Relaxed surfaces of B3Si (Imma)

Miller indices refer to the conventional cell with roughly a = 8.4 Å, b = 12.6 Å, c = 6.2 Å. A slab's termination, or an adsorbate's site, needn't be the most stable one. Unless it was free, the lattice is the bulk crystal's, which may come from another functional.

A (010) slab (96 B and 32 Si atoms), relaxed in r2SCAN with the first 48 atoms held:
128
Lattice="8.3638 0 0 0 12.411 0 0 0 25.0763" pbc="T T F"
B 0.926 0.017 10.213
B 7.438 0.017 10.213
B 3.256 3.086 10.213
B 5.108 3.086 10.213
B 0.926 6.222 10.213
B 7.438 6.222 10.213
B 3.256 9.291 10.213
B 5.108 9.291 10.213
Si 0 3.118 10.741
Si 4.182 6.19 10.741
Si 0 9.324 10.741
Si 4.182 12.395 10.741
Si 1.936 0.396 11.939
Si 6.428 0.396 11.939
Si 2.246 2.707 11.939
Si 6.118 2.707 11.939
Si 1.936 6.601 11.939
Si 6.428 6.601 11.939
Si 2.246 8.913 11.939
Si 6.118 8.913 11.939
Si 0 3.118 13.137
Si 4.182 6.19 13.137
Si 0 9.324 13.137
Si 4.182 12.395 13.137
B 0.926 0.017 13.665
B 7.438 0.017 13.665
B 3.256 3.086 13.665
B 5.108 3.086 13.665
B 0.926 6.222 13.665
B 7.438 6.222 13.665
B 3.256 9.291 13.665
B 5.108 9.291 13.665
B 4.182 4.49 14.144
B 0 4.818 14.144
B 4.182 10.696 14.144
B 0 11.024 14.144
B 0 1.419 14.21
B 4.182 1.684 14.21
B 0 7.624 14.21
B 4.182 7.889 14.21
B 2.719 4.067 15.057
B 5.645 4.067 15.057
B 1.463 5.242 15.057
B 6.901 5.242 15.057
B 2.719 10.272 15.057
B 5.645 10.272 15.057
B 1.463 11.447 15.057
B 6.901 11.447 15.057
Si 7.399 9.306 7.038
Si 0.985 3.105 7.131
Si 5.197 0.035 7.171
Si 5.196 6.176 7.155
B 7.299 0.049 7.401
B 3.195 3.121 7.372
B 7.305 6.123 7.405
B 0.699 6.22 7.445
B 3.604 9.324 7.424
B 4.987 3.123 7.457
B 5.345 9.325 7.457
B 0.697 12.364 7.451
B 0.017 1.432 7.828
B 4.211 1.687 7.829
B 8.213 7.62 7.812
B 4.363 7.889 7.823
B 4.213 4.547 7.885
B 0.02 4.754 7.887
B 4.365 10.749 7.88
B 8.21 10.973 7.859
B 1.443 7.219 8.65
B 2.772 8.359 8.645
B 1.444 0.897 8.738
B 2.772 10.258 8.679
B 1.444 11.397 8.684
B 6.907 1.051 8.809
B 2.73 2.074 8.757
B 5.633 2.186 8.782
B 5.636 4.022 8.821
B 2.73 4.134 8.795
B 6.909 5.154 8.848
B 1.448 5.312 8.774
B 6.887 7.129 8.857
B 5.683 8.309 8.887
B 5.686 10.301 8.925
B 6.886 11.486 8.893
B 0.012 1.426 9.684
B 4.177 1.677 9.68
B 4.179 4.494 9.739
B 0.016 4.814 9.743
B 0.02 7.634 9.658
B 4.167 7.881 9.668
B 4.169 10.701 9.728
B 0.02 11.016 9.716
B 1.47 0.952 15.105
B 6.907 0.96 15.116
B 5.639 2.143 15.116
B 2.712 2.151 15.105
B 1.457 7.166 15.116
B 6.893 7.158 15.105
B 2.725 8.348 15.116
B 5.651 8.357 15.106
B 4.2 4.57 15.929
B 0.018 4.739 15.929
B 4.165 10.775 15.929
B 8.346 10.944 15.929
B 0.037 1.386 16.018
B 4.145 1.717 16.018
B 8.326 7.592 16.018
B 4.218 7.922 16.018
B 5.084 3.137 16.515
B 3.284 3.182 16.509
B 7.465 6.126 16.51
B 0.902 6.172 16.515
B 3.28 9.343 16.515
B 5.08 9.388 16.51
B 0.898 12.331 16.509
B 7.462 12.377 16.515
Si 4.243 0.057 17.094
Si 8.301 3.046 17.093
Si 4.12 6.262 17.093
Si 0.06 9.252 17.094
Si 1.925 3.874 17.849
Si 6.108 5.434 17.851
Si 6.436 10.079 17.852
Si 2.255 11.639 17.851
Si 6.257 0.02 18.178
Si 6.288 3.083 18.179
Si 2.106 6.226 18.179
Si 2.075 9.287 18.178

A (011) slab (48 B and 16 Si atoms), relaxed in r2SCAN with the first 23 atoms held:
64
Lattice="8.156 0 0 -3.8675 7.1807 0 0 0 24.8461" pbc="T T F"
B -3.676 7.067 10.658
Si 5.476 1.6 10.936
B 0.596 2.811 10.927
B 2.097 5.323 10.927
B 2.211 3.551 10.952
B -0.592 4.146 11.14
B 0.357 5.736 11.14
B 1.57 2.855 12.423
B 2.52 4.445 12.423
B -0.169 3.267 12.637
B -0.283 5.04 12.612
B 1.332 5.78 12.637
Si -3.549 6.99 12.627
B 5.604 1.524 12.906
B 1.092 4.219 13.438
Si 2.236 1.28 13.527
Si 4.222 4.605 13.527
B 7.003 0.689 13.676
B -1.26 2.456 13.69
Si -1.704 5.889 13.689
B 1.528 7.125 13.69
B 4.226 1.268 13.952
B 5.176 2.858 13.952
Si -1.522 5.199 6.66
B 3.51 0.997 7.065
B 2.071 1.713 7.079
B 2.006 3.328 7.224
B 4.076 7.133 7.624
B 3.422 2.569 7.665
Si -1.522 3.241 7.918
B 3.349 4.128 7.891
Si 0.742 6.821 7.9
B 1.03 0.928 8.131
Si 0.582 4.49 8.051
B -2.706 6.262 8.096
B -0.701 1.412 8.378
B 3.764 5.632 8.363
B 2.641 7.047 8.459
B 1.561 0.077 9.596
B 4.902 5.699 9.703
Si 3.692 2.828 9.803
B 6.941 0.732 9.929
B 0.389 1.453 9.874
Si 3.561 0.121 9.973
Si 5.89 3.951 10.023
B 3.168 6.159 9.964
B 0.855 4.365 10.106
B -0.743 1.533 15.183
B 2.586 7.108 15.183
B 4.698 0.352 15.442
B 6.207 2.879 15.44
B 4.533 2.164 15.492
Si 1.368 4.054 15.48
B -1.498 5.768 15.525
Si 1.25 1.533 15.645
Si 3.532 5.354 15.645
B 5.939 1.325 15.976
B -1.691 4.274 16.342
B -0.275 6.644 16.344
B -0.137 4.953 16.364
B -2.857 5.558 16.599
B -1.959 7.062 16.6
Si 3.143 2.995 16.851
B -1.319 5.659 17.325

A (121) slab (72 B and 24 Si atoms), relaxed in r2SCAN:
96
Lattice="8.156 0 0 -1.9277 10.2345 0 0 0 24.4331" pbc="T T F"
B 4.961 7.927 6.937
B 5.663 2.534 6.98
Si 1.956 6.222 6.994
Si 0.39 1.107 7.069
B 6.262 4.004 7.05
B 5.505 9.541 7.13
B 4.679 3.777 7.179
B 3.851 9.066 7.18
Si 2.769 0.878 7.5
Si 0.21 7.63 7.512
B 7.21 2.68 7.723
B 3.539 7.466 7.761
B 6.398 8.062 7.841
B 4.28 2.255 7.965
B 5.382 5.079 8.156
B 5.158 6.78 8.241
B 5.955 1.597 8.421
B 4.338 10.199 8.386
B 7.048 4.364 8.531
B 4.06 3.859 8.775
B 3.159 8.91 8.769
B 6.002 9.555 8.814
Si 0.349 5.664 8.987
Si 1.179 9.084 9.039
Si 1.32 0.501 9.289
B 6.806 2.887 9.518
B 4.095 7.518 9.524
B 5.013 2.503 9.605
Si 2.345 4.506 9.584
B 5.82 7.983 9.594
B 5.596 4.17 9.684
B 4.539 9.19 9.818
B 1.055 1.588 10.834
Si 3.116 6.295 10.843
B 0.024 6.643 10.76
B -0.24 2.774 10.871
B 1.515 3.257 10.916
B -1.252 7.869 10.94
B 0.464 8.352 10.883
Si 4.403 1.74 11.405
Si 5.41 5.125 11.456
Si 4.409 10.188 11.529
B 1.449 7.047 11.744
B 2.429 1.934 11.83
B 7.799 1.298 11.86
B 6.819 6.413 11.938
B 0.465 4.088 12.103
B -0.5 9.215 12.135
B 1.243 0.686 12.33
B 0.28 5.794 12.298
B 1.118 8.596 12.495
B 7.435 2.841 12.603
B 2.065 3.477 12.573
B 6.487 7.962 12.689
Si 3.528 4.821 12.904
Si 5.461 3.034 13.028
Si 2.526 9.884 12.977
B 0.193 1.518 13.517
B -0.684 6.657 13.55
B 1.033 7.14 13.493
B 1.948 2.001 13.562
B 0.653 3.187 13.599
Si 4.82 8.714 13.59
B -0.244 8.366 13.673
B 3.397 5.819 14.615
B 4.268 0.604 14.749
Si 7.518 0.269 14.849
B 4.851 2.272 14.828
B 2.116 7.026 14.839
B 3.058 1.888 14.915
B 3.841 7.491 14.91
Si 0.388 4.274 15.145
Si 6.757 5.925 15.394
Si -0.568 9.345 15.446
B 1.934 5.454 15.619
B 5.804 0.916 15.658
B 4.777 6.099 15.664
B 2.816 0.41 15.902
B 3.908 3.177 16.012
B 3.599 4.81 16.047
B 2.778 8.229 16.192
B 2.554 9.93 16.277
B 5.584 2.52 16.468
B 1.539 6.947 16.592
B 2.653 2.095 16.71
B 4.397 7.543 16.672
Si 7.095 3.896 16.933
Si -0.429 7.379 16.921
B 5.185 0.998 17.254
B 2.431 5.468 17.303
B 4.085 5.943 17.253
B 3.602 0.77 17.383
Si 1.318 3.668 17.364
Si 5.98 8.787 17.439
B 4.201 2.241 17.453
B 2.975 7.082 17.497

A (010) slab (48 B and 16 Si atoms), relaxed in r2SCAN:
64
Lattice="6.2055 0 0 0 8.3638 0 0 0 26.2746" pbc="T T F"
Si 1.343 2.276 7.642
Si 1.343 6.088 7.642
Si 0.014 4.182 7.831
Si 3.067 0 7.914
B 0.231 0.879 8.616
B 2.926 3.263 8.583
B 2.926 5.1 8.583
B 0.231 7.485 8.616
B 4.895 0 8.911
B 4.43 4.182 8.864
B 1.577 4.182 9.239
B 1.571 0 9.311
B 5.266 1.449 9.905
B 4.075 2.719 9.883
B 4.075 5.645 9.883
B 5.266 6.915 9.905
B 0.989 1.453 10.118
B 2.143 2.713 10.098
B 2.143 5.651 10.098
B 0.989 6.911 10.118
B 4.557 4.182 10.75
B 4.782 0 10.793
B 1.737 4.182 11.001
B 1.385 0 11.052
B 6.149 0.921 11.429
B 3.184 3.266 11.392
B 3.184 5.098 11.392
B 6.149 7.442 11.429
Si 0.003 4.182 11.922
Si 3.121 0 11.953
Si 5.791 1.929 13.15
Si 3.517 2.253 13.125
Si 3.517 6.11 13.125
Si 5.791 6.435 13.15
Si 6.187 4.182 14.322
Si 3.1 0 14.353
B 3.159 3.261 14.846
B 3.159 5.103 14.846
B 6.125 0.916 14.882
B 6.125 7.448 14.882
B 1.718 4.182 15.222
B 1.365 0 15.274
B 4.752 0 15.525
B 4.527 4.182 15.481
B 0.96 1.469 16.177
B 2.113 2.729 16.157
B 2.113 5.634 16.157
B 0.96 6.895 16.177
B 5.234 1.463 16.391
B 4.043 2.733 16.369
B 4.043 5.631 16.369
B 5.234 6.901 16.391
B 1.526 0 17.036
B 1.532 4.182 16.964
B 4.878 0 17.411
B 4.413 4.182 17.363
B 0.177 0.918 17.692
B 2.872 3.303 17.659
B 2.872 5.06 17.659
B 0.177 7.445 17.692
Si 3.088 0 18.443
Si 0.036 4.182 18.361
Si 1.76 1.906 18.633
Si 1.76 6.458 18.633

A (301) slab (120 B and 40 Si atoms), relaxed in r2SCAN:
160
Lattice="11.9807 0 0 5.4027 10.6934 0 0 0 25.2982" pbc="T T F"
Si 6.583 7.735 6.734
B 5.991 2.09 7.143
B 13.259 9.751 7.143
B 4.403 1.564 7.21
B 6.118 3.803 7.243
B 12.073 8.571 7.21
B 14.845 9.093 7.243
B 0.173 0.086 7.397
B 8.847 5.462 7.397
Si 7.47 0.91 7.544
Si 9.404 2.1 7.499
Si 10.133 8.58 7.53
Si 8.938 10.522 7.53
B 4.622 4.43 7.58
B 14.73 7.474 7.58
Si 13.427 3.228 7.694
Si 12.225 5.182 7.694
B 3.383 2.947 7.777
B 7.458 4.637 7.816
B 12.848 7.037 7.777
B 16.194 9.913 7.816
B 10.947 1.049 8.018
B 9.162 3.951 8.018
B 7.612 6.475 7.995
B 5.923 9.221 7.995
B 4.912 2.889 8.111
B 13.485 8.428 8.111
Si 3.402 5.777 8.233
B 9.367 6.836 8.234
B 7.037 10.625 8.234
B 12.622 1.492 8.257
B 10.313 5.246 8.257
B 10.418 0.054 9.376
B 8.035 3.927 9.376
B 7.106 5.497 9.381
B 4.821 9.21 9.381
Si 13.767 4.784 9.628
B 11.566 1.407 9.697
B 3.919 2.475 9.699
B 9.761 4.342 9.697
B 8.288 6.768 9.683
B 12.668 7.729 9.699
B 6.49 9.692 9.683
B 1.252 0.786 9.791
B 9.958 6.11 9.791
Si 9.94 9.8 9.778
Si 5.193 5.446 9.918
Si 3.913 7.526 9.918
Si 8.482 0.145 9.952
Si 7.243 2.158 9.952
Si 8.036 8.629 10.437
B 2.56 1.602 10.52
B 8.435 5.205 10.516
B 11.276 6.909 10.52
B 17.141 10.528 10.516
B 4.235 0.939 10.575
B 2.776 3.403 10.648
B 12.981 6.29 10.648
B 11.439 8.704 10.575
B 5.394 2.244 10.733
B 13.127 9.149 10.733
Si 10.694 2.893 10.782
B 4.482 3.795 10.803
B 14.101 7.636 10.803
B 3.231 0.957 12.016
Si 8.974 1.835 11.987
B 2.308 2.5 12.032
B 11.964 6.28 12.032
B 11.003 7.799 12.016
B 4.932 1.36 12.219
B 7.957 4.899 12.154
B 12.13 9.136 12.219
B 16.652 10.239 12.154
B 5.153 3.127 12.301
B 3.477 3.797 12.272
B 13.648 6.738 12.272
Si 5.1 6.822 12.292
B 13.807 8.536 12.301
Si 9.116 7.895 12.638
Si 7.868 9.923 12.638
Si 12.434 2.566 12.66
Si 11.186 4.595 12.66
B 6.496 3.953 12.997
Si 3.222 5.667 13.006
B 6.654 5.752 13.026
B 4.845 8.692 13.026
B 15.149 9.362 12.997
B 9.968 0.436 13.079
B 3.65 2.25 13.144
B 8.173 3.353 13.079
B 12.346 7.59 13.144
B 11.669 0.839 13.282
B 9.3 4.69 13.282
B 8.339 6.209 13.267
B 6.014 9.99 13.267
Si 11.329 10.654 13.311
B 6.202 4.853 14.495
B 15.82 8.694 14.495
Si 9.609 9.596 14.516
B 7.176 3.34 14.565
B 14.909 10.245 14.565
B 10.665 0.857 14.724
B 8.863 3.786 14.724
B 7.322 6.199 14.651
B 5.546 9.086 14.651
B 0.359 0.193 14.778
B 3.162 1.961 14.782
B 9.026 5.58 14.778
B 11.868 7.284 14.782
Si 12.266 3.861 14.861
Si 6.418 1.651 15.346
Si 13.059 10.331 15.346
Si 4.409 4.963 15.38
Si 15.11 7.044 15.38
B 1.667 1.01 15.507
Si 10.363 2.69 15.52
B 10.345 6.379 15.507
B 3.334 0.388 15.601
B 1.832 2.797 15.616
B 7.635 4.761 15.599
B 12.014 5.721 15.616
B 10.542 8.147 15.601
B 16.384 10.014 15.599
Si 6.536 7.706 15.67
B 4.482 1.741 15.922
B 3.501 3.279 15.918
B 13.197 6.993 15.918
B 12.267 8.562 15.922
B 2.278 0.304 17.041
B 9.99 7.243 17.041
B 1.285 1.864 17.064
B 10.935 5.653 17.064
Si 4.92 6.712 17.065
B 6.817 4.061 17.187
B 15.391 9.6 17.187
B 3.953 0.747 17.281
B 2.399 3.268 17.303
B 12.691 6.014 17.303
B 11.141 8.538 17.281
B 4.109 2.576 17.482
B 7.455 5.452 17.521
B 12.844 7.852 17.482
B 4.939 9.542 17.521
Si 8.078 7.307 17.604
Si 6.876 9.262 17.604
B 5.573 5.015 17.718
B 15.681 8.059 17.718
Si 7.43 0.885 17.754
Si 11.365 1.967 17.768
Si 10.17 3.91 17.768
Si 10.898 10.389 17.799
B 2.746 1.71 17.902
B 11.456 7.027 17.902
B 10.497 0.232 18.088
B 5.458 3.396 18.056
B 8.229 3.918 18.088
B 14.184 8.686 18.056
B 7.044 2.738 18.155
B 14.312 10.399 18.155
Si 13.72 4.755 18.565

A (301) slab (120 B and 40 Si atoms), relaxed in r2SCAN:
160
Lattice="11.9807 0 0 5.4027 10.6934 0 0 0 25.2982" pbc="T T F"
Si 7.611 0.997 6.435
B 6.05 2.095 6.701
B 13.289 9.802 6.701
B 4.804 3.077 6.815
Si 6.599 7.744 6.752
B 13.604 8.247 6.815
B 6.162 3.837 7.144
B 14.895 9.116 7.144
B 4.47 1.526 7.169
B 12.07 8.648 7.169
Si 9.386 2.089 7.267
B 0.171 0.129 7.404
B 8.884 5.441 7.404
Si 10.146 8.583 7.523
Si 8.947 10.532 7.523
Si 13.512 3.254 7.69
B 4.625 4.407 7.679
Si 12.287 5.246 7.69
B 14.711 7.487 7.679
B 7.467 4.634 7.801
B 16.195 9.922 7.801
B 3.557 2.905 7.926
B 12.889 7.212 7.926
B 10.9 1.066 8.001
B 9.156 3.901 8.001
B 7.638 6.468 7.988
B 5.929 9.247 7.988
B 12.605 1.538 8.248
B 10.346 5.21 8.248
B 9.403 6.819 8.236
B 7.038 10.664 8.236
Si 3.448 5.806 8.402
B 10.381 0.055 9.372
B 8.019 3.894 9.372
B 7.123 5.488 9.374
B 4.821 9.23 9.374
B 3.869 2.493 9.647
B 12.661 7.676 9.647
B 11.532 1.413 9.677
B 9.75 4.309 9.677
Si 13.742 4.769 9.654
B 8.308 6.757 9.675
B 6.489 9.715 9.675
B 1.229 0.811 9.791
B 9.97 6.078 9.791
Si 9.94 9.8 9.778
Si 8.469 0.191 10.048
Si 7.278 2.126 10.048
Si 5.249 5.488 10.043
Si 3.976 7.557 10.043
Si 8.034 8.627 10.413
B 4.213 0.964 10.542
B 2.536 1.621 10.529
B 8.438 5.187 10.506
B 11.282 6.879 10.529
B 11.452 8.672 10.542
B 17.127 10.539 10.506
B 5.382 2.253 10.705
B 2.757 3.396 10.666
B 12.966 6.276 10.666
B 13.13 9.134 10.705
Si 10.662 2.874 10.789
B 4.476 3.781 10.783
B 14.084 7.636 10.783
B 3.223 0.957 12.004
Si 8.958 1.826 12.036
B 10.999 7.792 12.004
B 2.303 2.497 12.054
B 11.959 6.276 12.054
B 4.925 1.356 12.18
B 7.964 4.888 12.155
B 12.123 9.131 12.18
B 16.646 10.251 12.155
B 5.158 3.12 12.291
B 3.479 3.784 12.267
B 13.638 6.746 12.267
Si 5.109 6.828 12.296
B 13.802 8.543 12.291
Si 9.119 7.9 12.629
Si 7.874 9.924 12.629
Si 12.428 2.565 12.669
Si 11.183 4.589 12.669
B 6.5 3.946 13.007
Si 3.213 5.661 13.002
B 6.665 5.743 13.032
B 4.843 8.705 13.032
B 15.145 9.369 13.007
B 9.975 0.439 13.118
B 3.657 2.238 13.144
B 8.18 3.359 13.118
B 12.338 7.602 13.144
B 8.344 6.213 13.244
B 6.019 9.992 13.244
B 11.677 0.839 13.295
B 9.304 4.697 13.295
Si 11.344 10.663 13.262
B 6.218 4.853 14.515
B 15.827 8.709 14.515
Si 9.641 9.616 14.509
B 7.173 3.355 14.593
B 7.337 6.213 14.632
B 5.565 9.093 14.632
B 14.92 10.236 14.593
B 0.383 0.175 14.769
B 10.687 0.832 14.756
B 3.176 1.95 14.792
B 8.851 3.817 14.756
B 9.021 5.61 14.769
B 11.865 7.302 14.792
Si 12.269 3.862 14.885
Si 6.431 1.605 15.25
Si 13.024 10.363 15.25
Si 4.346 4.932 15.256
Si 15.054 7.002 15.256
B 1.691 0.985 15.508
Si 10.363 2.69 15.52
B 10.333 6.412 15.508
B 3.368 0.383 15.621
B 1.833 2.774 15.623
B 11.995 5.732 15.623
Si 6.56 7.721 15.644
B 10.553 8.18 15.621
B 7.641 4.814 15.651
B 16.434 9.996 15.651
B 4.519 1.741 15.926
B 3.501 3.26 15.924
B 13.18 7.001 15.924
B 12.283 8.595 15.926
Si 4.874 6.683 16.897
B 2.295 0.258 17.05
B 1.284 1.825 17.062
B 10.9 5.67 17.062
B 9.957 7.279 17.05
B 4.001 0.73 17.297
B 2.393 3.242 17.31
B 12.665 6.021 17.31
B 11.147 8.588 17.297
B 7.414 5.277 17.372
B 16.745 9.584 17.372
B 4.108 2.567 17.497
B 12.836 7.856 17.497
B 5.592 5.002 17.619
Si 8.016 7.243 17.608
B 15.678 8.082 17.619
Si 6.791 9.235 17.608
Si 11.356 1.957 17.775
Si 10.157 3.907 17.775
B 2.748 1.667 17.895
B 11.419 7.048 17.895
Si 10.917 10.4 18.031
B 10.43 0.27 18.129
B 8.233 3.841 18.129
B 5.408 3.373 18.154
B 14.141 8.652 18.154
B 6.699 4.242 18.483
Si 13.704 4.745 18.547
B 15.499 9.413 18.483
B 7.013 2.687 18.598
B 14.253 10.395 18.598
Si 7.289 0.799 18.863

A (211) slab (96 B and 32 Si atoms), relaxed in r2SCAN:
128
Lattice="8.156 0 0 -0.854 11.9502 0 0 0 27.067" pbc="T T F"
B 0.156 1.477 7.401
Si 2.074 4.698 7.443
B 2.863 9.282 7.366
B 3.238 7.718 7.46
B 1.689 0.715 7.647
B 3.849 3.724 7.708
B 1.331 9.702 7.731
B 7.02 0.424 7.829
Si 3.4 1.664 7.801
Si 0.25 3.4 7.815
B 0.323 10.994 7.889
B 2.207 6.58 7.995
B 1.059 7.895 7.992
Si 7.292 7.415 8.201
B 6.785 10.891 8.252
B 5.228 4.425 8.51
B 0.352 0.354 8.715
B 3.905 8.79 8.747
Si 5.923 9.226 8.815
Si 5.521 1.199 8.856
B 6.959 4.116 9.036
B 6.37 5.783 8.987
B 2.67 9.987 8.972
B 3.521 7.105 9.113
Si 2.43 3.242 9.38
B 1.207 8.981 9.413
B 4.645 5.876 9.544
B 5.663 3.074 9.635
B 1.813 7.247 9.593
Si 2.817 11.834 9.691
B 4.221 4.122 9.882
B 2.781 8.666 10.179
B 0.604 0.83 10.3
B 7.344 5.188 10.44
Si -0.327 9.638 10.525
B 5.94 6.249 10.663
B 1.634 2.123 10.845
B 6.945 3.493 10.766
B 2.197 0.468 10.943
Si 0.854 6.211 11.049
B -0.117 2.248 11.24
B 4.563 5.195 11.194
Si 5.575 0.115 11.345
B 5.212 3.538 11.29
Si 6.143 8.144 11.337
B -0.082 11.414 11.39
B 7.551 0.533 11.546
B 6.196 4.925 11.817
B 3.032 9.106 11.827
B 2.545 1.537 12.302
Si 4.538 1.937 12.367
B 1.167 2.619 12.428
Si 3.127 5.884 12.357
B 4.037 10.468 12.428
B 4.671 8.838 12.498
Si 0.159 7.821 12.598
B 1.204 11.773 12.572
B 7.909 1.6 12.896
B 2.298 10.504 12.926
Si 1.308 4.489 13.005
B 3.291 7.778 12.977
B -0.524 11.883 13.015
B 1.86 8.795 13.17
B 6.382 5.408 13.463
B 1.341 1.302 13.604
B 5.009 9.864 13.897
Si 6.415 2.221 14.062
B 7.393 6.776 14.052
B 4.571 8.155 14.141
B 3.578 10.882 14.09
B -0.186 5.11 14.171
B 5.665 6.887 14.495
Si 6.71 10.839 14.468
B 6.556 4.09 14.639
B 2.832 8.192 14.639
B 2.198 9.822 14.569
Si 4.596 0.825 14.71
Si 3.185 4.772 14.7
B 5.178 5.172 14.765
B 1.527 1.784 15.25
B 3.837 9.553 15.24
B 0.172 6.176 15.521
Si 2.148 6.594 15.722
B 6.951 7.246 15.677
Si 0.726 10.515 15.73
B 2.511 3.171 15.777
B -0.316 4.462 15.827
B 3.16 1.515 15.873
Si 6.869 0.499 16.017
B 5.526 6.241 16.124
B 6.089 4.586 16.222
B 0.778 3.216 16.301
B 1.783 0.46 16.404
Si 7.196 9.022 16.542
B 0.379 1.521 16.627
B 7.119 5.88 16.767
B 4.088 9.994 16.888
B 3.502 2.588 17.185
B 2.06 3.635 17.432
Si 4.052 6.826 17.376
B 3.078 0.833 17.523
B 5.056 11.413 17.474
Si 5.293 3.468 17.687
B 5.662 9.678 17.654
B 0.764 2.593 18.031
B 3.348 11.554 17.954
B 1.353 0.927 18.08
B 4.199 8.673 18.095
Si 2.202 5.511 18.211
Si 0.946 9.434 18.252
B 2.964 9.869 18.32
B 7.371 6.356 18.352
B 2.495 2.285 18.557
B 0.084 7.769 18.815
Si -0.423 11.245 18.866
B 5.516 0.129 19.072
B 5.81 10.764 19.075
B 0.703 6.285 19.238
B 6.546 7.665 19.178
Si 7.473 3.309 19.252
Si 4.323 5.046 19.266
B 5.538 8.958 19.336
B 3.873 2.986 19.359
B 6.034 5.995 19.42
Si 5.649 2.012 19.624
B 3.631 10.941 19.607
B 7.567 5.233 19.666
B 4.006 9.377 19.701

A (120) slab (120 B and 40 Si atoms), relaxed in r2SCAN with the first 52 atoms held:
160
Lattice="6.2055 0 0 0 20.9148 0 0 0 26.2714" pbc="T T F"
B 6.189 9.125 11.881
B 0.017 19.582 11.881
B 4.787 8.057 12
B 1.419 18.515 12
B 3.086 4.084 12.13
B 1.387 8.097 12.053
B 3.12 14.541 12.13
B 4.818 18.554 12.053
B 0.964 6.378 12.201
B 5.242 6.354 12.168
B 0.964 16.811 12.168
B 5.242 16.836 12.201
Si 6.19 3.027 12.265
Si 0.016 13.484 12.265
Si 2.707 0.759 12.468
Si 3.498 11.217 12.468
Si 0.396 0.511 12.654
Si 5.81 10.969 12.654
B 4.067 5.35 12.922
Si 3.087 8.701 12.858
B 2.139 15.807 12.922
Si 3.118 19.158 12.858
B 2.139 5.374 12.955
B 6.189 7.644 12.992
B 4.067 15.831 12.955
B 0.017 18.101 12.992
B 4.49 3.631 13.069
B 1.684 3.67 13.122
B 1.715 14.088 13.069
B 4.522 14.128 13.122
B 3.086 2.603 13.242
B 3.12 13.06 13.242
B 3.12 5.78 14.391
B 3.086 16.238 14.391
B 4.522 4.713 14.511
B 1.684 15.17 14.511
B 0.017 0.739 14.641
B 1.715 4.752 14.564
B 6.189 11.197 14.641
B 4.49 15.21 14.564
B 2.139 3.034 14.711
B 4.067 3.009 14.678
B 2.139 13.466 14.678
B 4.067 13.491 14.711
Si 3.087 10.14 14.775
Si 3.118 20.597 14.775
Si 5.81 7.872 14.979
Si 0.396 18.329 14.979
Si 3.498 7.624 15.165
Si 2.707 18.081 15.165
Si 0.016 5.356 15.368
Si 6.19 15.814 15.368
B 4.801 14.874 6.815
B 1.027 2.613 6.898
B 1.296 14.87 6.873
B 6.175 15.832 6.895
Si 3.031 15.756 7.149
B 1.955 3.859 7.194
B 4.845 13.32 7.195
B 3.239 0.369 7.334
B 5.644 2.502 7.268
B 3.017 10.711 7.337
B 1.243 13.323 7.265
Si 3.448 5.193 7.526
Si 0.106 19.898 7.546
B 5.477 5.185 7.595
Si 0.23 7.022 7.594
Si 2.57 7.293 7.562
Si 6.116 9.29 7.628
Si 5.818 17.667 7.561
Si 3.505 17.929 7.556
B 2.292 1.738 7.793
B 4.226 1.703 7.84
B 0.295 3.892 7.811
B 3.99 12.032 7.814
B 2.109 12.046 7.857
B 6.146 14.254 7.881
B 4.475 10.283 8.025
B 1.765 20.874 8.003
B 1.576 10.305 8.108
B 4.65 20.847 8.112
B 3.022 9.227 8.21
B 3.17 19.811 8.211
B 3.179 2.142 9.325
B 3.082 12.519 9.337
B 1.75 1.086 9.427
B 4.501 11.429 9.441
B 4.57 1.074 9.517
B 1.671 11.456 9.511
B 0.02 7.447 9.635
B 6.178 17.911 9.612
B 2.154 20.246 9.643
B 2.118 9.734 9.714
B 4.042 9.706 9.662
Si 3.1 16.753 9.687
B 4.11 20.25 9.707
Si 3.111 6.313 9.758
Si 0.467 4.182 9.893
Si 5.756 14.573 9.935
Si 3.412 14.393 10.139
Si 2.797 3.958 10.153
Si 6.191 12.185 10.248
Si 0.05 1.781 10.259
B 3.124 0.637 10.436
B 5.23 8.706 10.421
B 3.102 11.03 10.438
B 0.978 19.186 10.406
B 0.963 8.727 10.463
B 1.412 17.45 10.529
B 5.237 19.197 10.459
B 1.424 7.025 10.619
B 4.801 6.991 10.555
B 4.765 17.482 10.608
B 0.017 5.965 10.732
B 6.188 16.425 10.712
B 0.972 2.025 15.449
B 5.246 2.006 15.421
B 0.968 12.461 15.421
B 3.135 4.306 15.526
B 5.234 12.482 15.459
B 3.072 14.758 15.514
B 1.422 0.307 15.646
B 4.821 0.271 15.61
B 1.395 10.737 15.57
B 4.776 10.772 15.632
B 6.184 9.708 15.701
B 0.021 20.144 15.797
B 0.01 2.454 16.901
B 0.017 12.906 16.922
B 4.765 1.393 17.026
B 1.483 11.822 17.016
B 3.159 18.293 17.018
B 1.436 1.423 17.062
B 4.785 11.85 17.081
B 0.932 10.085 17.182
B 5.292 10.116 17.23
B 3.138 7.856 17.275
B 1.005 20.575 17.3
B 5.231 20.559 17.283
Si 5.829 4.345 17.525
Si 3.101 2.341 17.56
Si 3.506 4.57 17.595
Si 0.041 6.647 17.561
Si 3.133 12.802 17.564
Si 0.37 14.795 17.604
Si 2.687 15.032 17.554
Si 6.199 17.043 17.67
B 6.204 0.969 17.774
B 1.697 8.741 17.752
B 0.039 11.418 17.766
B 4.549 8.783 17.858
B 2.215 19.521 17.931
B 4.031 19.512 17.925
B 4.479 17.848 18.047
B 1.759 17.855 18.044
B 3.137 16.871 18.112
B 1.797 7.238 18.217
B 4.489 7.273 18.286
B 3.134 6.36 18.36
B 3.109 18.421 18.875
